Relaxed structures: amorphous Si15Se53S32

A learned potential made each cell by melting and quenching, and DFT then relaxed it at 0 K.

A cell of the glass, with its volume free (32 S, 53 Se and 15 Si atoms), relaxed in r2SCAN+rVV10:
100
Lattice="14.307 0 0 0 14.307 0 0 0 14.307" pbc="T T T"
S 2.882 11.742 0.118
S 10.861 11.211 0.183
S 5.532 1.35 0.273
Si 3.625 2.306 0.382
Si 5.66 7.817 0.377
Se 11.337 7.155 0.527
Se 7.465 12.308 0.624
Se 13.588 13.32 1.041
Se 9.76 5.495 1.263
Se 0.289 5.611 1.585
Se 1.675 7.538 1.632
S 5.423 6.155 1.732
Se 0.013 9.239 1.843
Se 4.983 9.468 1.795
S 3.491 12.83 1.847
Se 12.486 2.894 2.029
Se 11.926 11.82 1.971
Si 5.579 1.912 2.334
S 3.571 2.648 2.495
Se 7.35 3.346 2.668
Se 9.744 0.444 2.963
Se 10.911 4.496 2.975
Se 0.405 13.854 2.977
Si 5.52 7.744 3.187
S 2.064 12.331 3.16
Se 12.891 8.354 3.466
Se 6.085 0.33 3.888
S 7.56 7.963 3.916
Si 8.02 1.581 3.958
S 7.842 10.025 4.011
Se 12.67 2.016 4.176
S 6.06 10.882 4.562
Se 2.578 9.13 4.699
Se 14.069 5.339 4.796
Se 9.657 13.31 4.828
Se 0.328 3.072 5.004
Se 4.154 7.36 4.984
S 13.318 9.829 5.133
Se 6.528 4.879 5.597
S 11.499 10.432 5.722
Se 9.755 6.261 5.772
Se 4.524 3.768 5.894
Se 8.609 2.216 6.099
Se 10.275 0.518 6.479
S 3.802 11.953 6.51
S 2.697 10.187 6.612
Si 5.844 11.295 6.651
S 0.768 13.961 6.696
Se 13.225 6.2 6.807
Se 11.214 5.05 7.132
Se 9.095 8.087 7.141
S 6.998 13.02 7.176
Se 2.461 0.99 7.372
Se 11.047 9.242 7.582
Se 5.198 2.589 7.839
S 6.259 9.685 7.95
Se 7 5.471 7.978
S 0.236 3.627 8.537
S 13.099 11.85 8.462
Si 0.477 13.147 8.632
S 5.302 4.524 8.935
S 0.418 8.886 9.046
Si 1.352 1.931 9.177
Si 6.688 12.926 9.277
Se 2.254 12.037 9.533
S 11.034 2.532 9.865
S 9.035 3.061 9.874
Se 5.934 10.831 9.854
Si 13.749 10.527 10.006
Se 14.18 0.486 10.09
S 8.489 13.803 10.073
S 5.043 14.016 10.143
Si 0.225 4.675 10.388
Se 2.045 6.056 10.428
S 2.961 2.466 10.496
Se 12.796 6.136 10.499
Si 0.315 7.513 10.668
S 6.086 1.332 10.938
Se 5.8 7.454 11.004
Se 11.924 9.761 11.134
S 9.322 6.299 11.249
Se 0.878 11.585 11.426
Se 11.168 1.416 11.744
Si 9.031 4.204 11.712
S 7.629 0.32 11.776
S 0.019 3.402 12.113
Si 7.466 6.523 12.257
Si 2.03 2.791 12.394
S 0.681 8.279 12.6
Se 7.003 4.334 12.748
Se 4.296 7.737 12.845
Se 4.288 12.483 12.951
Se 10.578 3.257 13.145
Se 13.188 9.533 13.172
Se 6.234 11.166 13.261
Se 3.405 4.229 13.486
S 2.055 1.153 13.776
Se 9.468 12.835 13.856
Se 7.835 7.959 14.003
Se 13.1 5.802 14.111

A cell of the glass, with its volume free (32 S, 53 Se and 15 Si atoms), relaxed in r2SCAN+rVV10:
100
Lattice="14.413 0 0 0 14.413 0 0 0 14.413" pbc="T T T"
S 6.386 2.54 0.071
S 12.061 3.14 0.494
Se 8.799 4.782 0.707
S 4.59 8.848 0.878
Se 9.335 0.47 1.095
Se 2.677 1.013 1.137
Se 10.801 7.696 1.577
S 1.872 6.936 1.737
Se 14.164 7.566 1.785
Se 9.807 12.584 1.844
Se 1.545 10.492 2.045
Si 8.253 9.333 2.086
Si 2.947 8.713 2.224
Se 3.47 11.945 2.187
Se 3.547 2.754 2.431
Si 11.656 2.607 2.512
Si 5.669 8.894 2.725
S 10.28 9.566 2.705
S 7.309 7.535 2.794
S 6.803 10.723 2.822
Se 12.915 13.646 2.79
S 13.41 1.439 2.893
S 9.769 1.647 2.895
Se 2.498 13.877 3.002
Se 1.703 3.727 3.465
Se 11.326 4.361 3.993
Se 13.521 7.216 4.042
S 4.062 8.578 4.069
Se 9.579 12.695 4.082
S 13.397 5.082 4.435
Se 12.015 12.881 4.723
Se 6.111 3.081 4.844
S 5.192 5.082 4.768
Se 5.442 13.777 5.074
Se 1.626 2.082 5.246
Se 8.365 3.776 5.269
S 13.98 2.056 6.046
Se 1.091 10.683 6.026
Se 4.483 11.838 5.976
Se 2.229 12.686 5.973
Se 11.455 9.424 6.142
S 7.207 14.035 6.381
Se 10.476 0.974 6.529
S 4.794 5.818 6.625
Se 9.151 2.892 7.222
Se 2.739 5.242 7.215
Se 10.002 10.789 7.222
Se 11.746 7.295 7.313
Se 7.986 7.018 7.413
Se 14.079 2.72 8.133
S 13.681 4.947 8.053
S 0.298 10.498 8.12
Se 3.549 1.901 8.333
Se 6.529 14.343 8.466
Se 11.432 0.639 8.618
Si 9.902 6.99 8.624
Se 5.924 2.141 8.689
S 3.31 8.939 8.794
S 6.602 10.259 8.765
S 11.332 11.514 8.908
S 3.068 3.931 8.963
Si 7.503 8.369 9.19
Si 1.958 10.438 9.444
S 2.902 12.363 9.549
Se 10.24 13.24 9.625
Se 10.262 4.998 9.697
Si 12.523 5.245 9.841
Si 5.05 9.373 9.961
S 9.437 8.489 10.087
Se 13.055 7.417 10.425
S 5.982 7.518 10.427
S 13.775 12.791 10.784
Se 13.206 3.735 11.394
Se 0.975 9.726 11.38
Se 8.4 0.899 11.454
S 1.846 5.909 11.532
Si 3.701 12.277 11.52
S 13.488 0.176 11.643
S 5.043 13.941 11.604
S 6.92 4.397 11.855
Se 4.722 10.302 12.009
Se 3.554 2.697 12.185
Si 0.41 11.709 12.332
Si 0.048 5.3 12.496
S 9.6 2.326 12.641
Se 8.235 13.301 12.688
Se 13.198 7.173 12.811
Si 2.676 4.628 13.024
Si 5.315 3.768 13.11
Se 11.631 11.96 13.127
Se 2.193 12.826 13.157
Se 11.799 14.224 13.279
Si 7.998 3.478 13.446
Se 6.04 13.497 13.526
Se 10.274 8.375 13.775
S 4.364 5.468 13.991
S 13.575 11.306 14.041
Se 8.194 9.476 14.198
Se 0.84 4.189 14.309
Se 10.983 5.038 14.326

A cell of the glass, with its volume free (32 S, 53 Se and 15 Si atoms), relaxed in r2SCAN+rVV10:
100
Lattice="14.2567 0 0 0 14.2567 0 0 0 14.2567" pbc="T T T"
S 11.046 3.035 0.204
S 1.892 0.363 0.33
Si 0.498 4.907 0.432
Si 11.867 6.472 0.429
Se 12.447 13.73 0.457
S 7.767 0.096 0.557
S 11.996 8.602 0.562
Si 2.06 2.42 0.906
Se 1.525 10.383 1.343
S 8.923 12.794 1.253
Se 8.267 9.209 1.392
S 1.072 6.692 1.481
Se 0.106 3.171 1.839
S 4.824 12.966 1.767
Si 3.275 0.144 1.947
Se 10.342 1.803 1.902
S 6.799 5.925 1.943
S 3.804 2.213 2.143
Se 11.998 5.59 2.526
Se 13.121 12.821 2.577
Se 8.742 3.366 2.687
Se 3.058 9.296 2.658
Se 4.78 5.907 2.81
Se 8.1 7.423 2.927
Si 13.934 6.664 3.093
S 13.76 8.689 3.767
Se 2.298 13.619 3.899
Se 13.139 0.375 3.98
S 1.017 1.134 4.04
S 7.107 0.595 4.06
Se 10.501 10.976 4.245
S 3.611 10.62 4.355
S 7.045 11.617 4.355
S 9.095 0.209 4.541
Se 9.556 4.315 4.696
Se 5.225 4.633 4.762
Se 0.29 5.643 5.035
Si 8.893 12.352 5.117
Se 6.044 13.39 5.302
Se 9.505 9.23 5.62
Si 14.219 7.835 5.67
Se 1.858 10.77 5.686
Se 10.934 7.447 5.751
S 8.213 3.463 6.215
Se 12.323 12.988 6.42
Se 4.638 6.121 6.456
Se 1.797 8.682 6.759
Se 3.107 1.686 6.905
Se 13.895 2.319 7.012
S 12.638 8.082 7.081
Se 2.695 5.084 7.342
S 3.177 13.748 7.3
Se 9.3 1.927 7.351
S 5.218 2.212 7.405
Se 8.825 12.496 7.407
Se 13.958 0.029 7.551
Se 5.881 9.823 7.702
Se 10.992 11.714 7.923
Se 11.54 4.607 8.472
S 13.466 3.599 8.777
S 9.301 9.32 9.142
Se 13.717 10.93 9.102
Se 9.894 3.17 9.274
S 6.13 13.208 9.257
Si 4.025 13.565 9.254
Si 4.639 2.71 9.382
Se 6.965 6.72 9.402
Si 7.184 8.973 9.36
Se 3.29 4.584 9.548
Si 5.444 11.196 9.499
S 3.376 11.619 9.87
Se 6.65 3.134 10.347
S 1.181 8.653 10.501
S 11.67 13.587 10.472
Se 3.511 1.08 10.595
Se 12.075 7.631 10.7
Si 13.492 9.422 10.83
Si 9.889 8.299 10.903
Si 13.344 12.311 10.901
S 6.442 10.106 11.019
Se 8.57 6.413 11.149
Se 0.139 1.278 11.165
S 0.765 13.443 11.601
Se 4.014 7.17 11.803
Se 12.198 0.972 11.91
Se 1.683 6.946 11.874
S 13.142 10.801 12.424
Se 6.184 2.217 12.517
S 9.528 9.651 12.524
Se 9.639 2.731 12.812
S 13.176 5.44 13.332
Se 2.291 4.04 13.547
Se 2.767 10.95 13.54
Se 7.563 3.614 13.71
Se 4.609 7.918 13.925
S 4.706 10.152 13.917
S 9.861 6.327 13.957
Se 10.603 12.372 14.143
Se 5.876 13.471 14.114
Si 9.925 8.453 14.246

A cell of the glass, with its volume free (32 S, 53 Se and 15 Si atoms), relaxed in r2SCAN+rVV10:
100
Lattice="14.4179 0 0 0 14.4179 0 0 0 14.4179" pbc="T T T"
Se 11.734 6.204 0.04
Se 13.093 12.299 0.115
Se 2.386 11.149 0.328
Si 7.613 11.183 0.321
Si 4.467 10.253 0.533
Si 2.955 2.358 0.618
S 4.943 3.175 0.585
S 11.968 1.073 0.682
S 8.957 2.983 0.655
Si 6.175 8.136 0.677
S 6.601 6.048 0.769
Se 3.282 0.115 1.018
Se 11.123 3.08 0.954
Se 8.244 9.093 0.957
Se 9.12 12.77 0.997
Si 4.647 5.224 1.065
S 5.737 11.884 1.108
S 13.319 10.71 1.583
Se 0.895 6.699 1.759
S 1.533 3.033 2.054
S 4.657 8.751 2.05
Si 1.985 4.966 2.824
S 4.058 5.398 3.102
S 3.018 14.243 3.188
Se 12.166 11.689 3.316
Se 9.284 7.129 3.493
S 14.16 7.671 3.46
Se 0.881 13.851 3.683
Se 12.005 4.834 3.822
S 8.14 0.322 3.883
Se 5.99 0.899 4.005
S 8.434 3.741 4.018
S 11.259 1.351 4.306
Se 7.081 7.199 4.365
Si 9.883 5.223 4.548
Si 9.238 1.906 4.773
S 1.178 4.746 4.764
Se 4.563 10.85 4.904
Se 0.242 1.268 4.979
Si 0.548 6.732 5.197
Se 12.538 10.383 5.152
Se 6.879 10.684 5.152
S 5.311 0.104 5.898
Se 0.358 11.06 5.884
S 7.126 8.65 5.995
Si 12.197 4.986 6.071
S 2.167 7.82 6.061
Si 11.532 1.594 6.417
S 10.203 5.485 6.647
S 1.703 0.779 6.665
S 13.482 6.566 6.731
S 3.852 11.622 6.862
Se 9.366 1.911 7.048
S 12.87 3.182 7.011
Se 5.322 1.979 7.184
Se 0.961 9.294 7.241
Se 12.49 14.189 7.41
S 2.092 4.33 7.902
Se 9.703 9.745 8.107
Si 1.973 2.223 8.187
S 4 10.145 8.243
Se 12.094 9.283 8.279
Se 9.208 13.177 8.78
Se 3.934 1.279 8.928
Se 12.948 11.202 9.231
Se 7.086 5.81 9.302
Se 5.948 10.57 9.288
Se 11.168 14.315 9.361
Si 0.962 4.342 9.727
S 9.381 11.158 9.705
S 13.508 5.395 9.817
S 0.68 2.226 9.901
Se 5.532 12.772 9.919
Se 7.474 1.963 10
Se 6.024 3.857 10.046
S 1.857 5.727 11.109
Se 2.053 12.043 11.143
Se 7.725 7.054 11.15
Se 10.011 6.323 11.306
Se 11.33 8.177 11.423
S 2.157 9.876 11.411
Se 13.301 10.723 11.49
Se 12.874 4.193 11.6
Se 4.201 12.702 11.855
Se 3.731 5.055 12.107
S 9.624 0.261 12.24
Si 7.983 1.658 12.201
S 7.726 11.567 12.631
Se 2.098 2.339 12.919
Se 11.53 11.568 12.919
Se 12.812 0.959 13.027
Se 8.483 3.708 13.024
Se 5.276 9.044 13.183
Se 0.641 0.455 13.299
Si 8.3 13.479 13.394
Se 6.523 0.491 13.505
Se 13.69 5.246 13.535
Se 1.375 9.465 13.491
Se 11.756 8.424 13.844
Se 3.028 6.151 14.17

A cell of the glass, with its volume free (32 S, 53 Se and 15 Si atoms), relaxed in r2SCAN+rVV10:
100
Lattice="14.3229 0 0 0 14.3229 0 0 0 14.3229" pbc="T T T"
S 6.462 9.773 0.048
S 10.72 7.197 0.093
Se 1.489 10.309 0.093
S 1.727 8.136 0.334
Se 11.691 10.445 0.554
Se 12.469 2.036 0.974
S 3.683 3.145 1.298
Se 7.763 10.967 1.578
S 9.749 4.337 1.732
Si 7.825 5.239 1.665
S 2.568 11.431 1.719
S 6.623 12.745 1.902
Se 4.087 1.086 2.031
Se 9.293 0.812 2.456
Se 7.795 7.372 2.453
Se 4.051 6.859 2.654
S 0.849 4.103 2.753
Se 12.364 12.793 2.774
S 6.433 4.302 2.968
S 13.638 8.193 2.954
S 4.477 9.022 3.133
Se 2.185 0.577 3.289
S 13.213 4.6 3.271
Si 6.079 6.33 3.542
S 10.425 9.658 3.555
Se 1.55 11.102 3.586
Se 5.281 12.518 3.653
Si 10.829 14.139 3.806
Si 13.591 6.469 4.197
Si 11.369 11.431 4.317
Si 12.156 8.752 4.384
Se 8.599 1.807 4.532
Si 1.523 4.355 4.775
Se 3.222 9.649 4.752
S 6.52 1.25 4.901
Se 12.057 1.426 4.903
S 3.589 3.888 4.974
S 9.918 12.739 5.132
S 3.002 0.357 5.338
S 1.086 6.364 5.313
S 11.826 6.879 5.329
Se 6.481 13.431 5.469
S 7.713 8.353 5.69
Se 6.367 6.582 5.81
Se 12.831 10.45 5.765
S 0.707 2.943 6.149
Si 2.742 2.307 6.159
Se 6.606 9.987 6.644
Se 11.224 1.185 7.067
Se 0.17 13.742 7.471
Se 3.758 12.173 7.557
Se 1.931 10.62 7.736
Se 12.242 13.524 7.874
Se 3.707 2.07 8.201
Se 8.928 4.26 8.272
Se 3.159 8.686 8.258
Se 9.313 11.287 8.313
Se 13.687 7.029 8.501
S 7.755 0.022 8.61
Se 12.604 3.556 8.635
S 4.672 5.592 8.687
S 7.492 10.012 8.668
Se 11.451 7.737 8.78
Se 3.048 4.224 9.046
Se 8.047 6.158 9.341
S 13.254 10.566 9.414
Se 1.086 0.202 9.542
S 9.196 13.087 9.508
Se 4.864 11.967 9.565
Se 10.528 3.335 9.738
Se 13.765 5.18 9.904
S 7.095 1.072 10.238
Se 6.109 5.487 10.434
Se 3.679 8.955 10.513
Si 12.035 9.135 10.464
S 0.344 11.2 10.787
S 3.948 13.469 11.009
Se 14.132 13.307 11.081
Se 2.562 7.018 11.493
Se 10.081 9.664 11.548
Si 5.861 14.198 11.561
Se 12.748 1.781 11.843
Se 4.12 2.675 12.091
Se 13.281 8.256 12.145
Se 7.118 12.427 12.221
Se 11.048 5.543 12.908
S 5.628 1.341 13.106
S 9.377 2.301 13.097
Si 11.373 8.855 13.246
Se 0.94 4.119 13.349
Se 5.313 11.253 13.367
Se 12.334 12.177 13.434
Si 11.238 1.332 13.502
S 3.27 7.347 13.535
Se 10.372 13.541 13.502
Si 14.076 2.182 13.655
Si 2.622 2.632 13.836
Se 7.332 5.043 13.77
Si 9.464 4.259 13.941
Se 1.435 0.699 14.091

A cell of the glass, with its volume free (32 S, 53 Se and 15 Si atoms), relaxed in r2SCAN+rVV10:
100
Lattice="14.388 0 0 0 14.388 0 0 0 14.388" pbc="T T T"
Se 8.485 10.597 0.183
S 0.624 13.41 0.186
S 11.14 13.409 0.304
S 12.738 10.501 0.453
Se 6.139 10.641 0.505
Se 0.367 5.541 0.882
Se 10.732 1.009 1.124
Si 14.051 8.911 1.068
Si 14.289 11.714 1.27
S 5.495 7.276 1.542
Se 1.537 10.141 1.485
Si 9.516 5.39 1.56
S 7.568 4.562 1.764
Se 13.858 1.82 2.243
S 9.116 7.389 2.246
Si 0.551 14.208 2.161
Se 5.618 9.348 2.37
Si 7.196 6.526 2.567
Se 11.043 4.193 2.761
S 13.164 7.908 2.752
S 2.531 0.051 2.934
Se 2.593 3.705 2.978
S 13.836 12.661 3.136
S 4.779 3.524 3.363
S 2.291 7.653 3.7
Se 10.313 11.793 3.786
Si 2.102 1.782 4.111
Se 8.019 11.544 4.226
Se 9.564 3.082 4.334
Si 0.238 7.548 4.295
Se 7.315 13.776 4.37
Se 2.636 11.351 4.492
Se 14.264 1.855 4.59
S 6.638 6.628 4.639
Se 10.714 1.147 4.784
Se 13.697 5.554 4.913
Si 2.307 9.193 5.199
Si 4.427 3.456 5.463
S 8.391 6.125 5.568
Se 11.397 10.911 5.669
S 0.258 8.998 5.837
S 3.26 1.695 5.882
Se 4.394 12.128 5.939
Se 9.415 8.075 6.017
Se 3.57 5.457 6.109
Se 8.056 0.184 6.408
S 6.29 3.188 6.442
S 3.698 8.787 6.738
Se 11.565 1.567 7.023
S 13.976 5.464 7.127
Se 12.743 13.991 7.206
Se 11.091 12.304 7.502
S 0.677 3.783 7.587
Si 3.548 10.772 7.551
Se 6.278 14 7.922
Si 2.564 4.745 8.003
Se 1.428 11.354 8.208
Se 9.759 7.882 8.296
Si 5.726 3.732 8.428
S 3.72 3.242 8.991
Se 6.278 5.883 8.989
Se 0.938 0.626 9.088
Se 2.222 6.666 9.191
S 4.559 10.817 9.42
Se 7.765 8.691 9.476
Se 7.644 12.878 9.501
Se 7.087 2.575 9.817
Se 12.067 9.847 9.792
Se 2.986 0.285 10.137
S 12.674 3.206 10.199
Si 2.577 11.15 10.168
S 13.524 6.838 10.3
Si 7.547 4.718 10.478
Se 9.795 5.159 10.477
Se 13.828 1.49 10.788
S 13.121 11.463 10.817
Se 8.356 10.224 11.067
Se 11.298 12.774 11.249
Se 13.713 4.964 11.33
Se 3.087 6.032 11.318
Se 11.847 8.066 11.311
S 1.79 9.552 11.354
Se 7.787 14.002 11.52
Se 4.741 7.653 11.558
Se 2.438 12.901 11.593
S 9.679 2.464 12.488
Si 9.278 4.549 12.613
S 7.19 5.013 12.586
S 4.006 2.973 12.654
Se 3.511 9.307 12.727
S 6.086 13.031 12.654
S 11.953 14.059 12.829
Se 8.9 8.914 13.047
Se 3.548 1.102 13.743
Se 14.183 7.387 13.795
S 1.463 4.225 14.01
S 10.457 5.616 14.027
Se 3.745 4.584 14.099
Se 5.557 0.019 14.264
Se 8.78 1.65 14.35
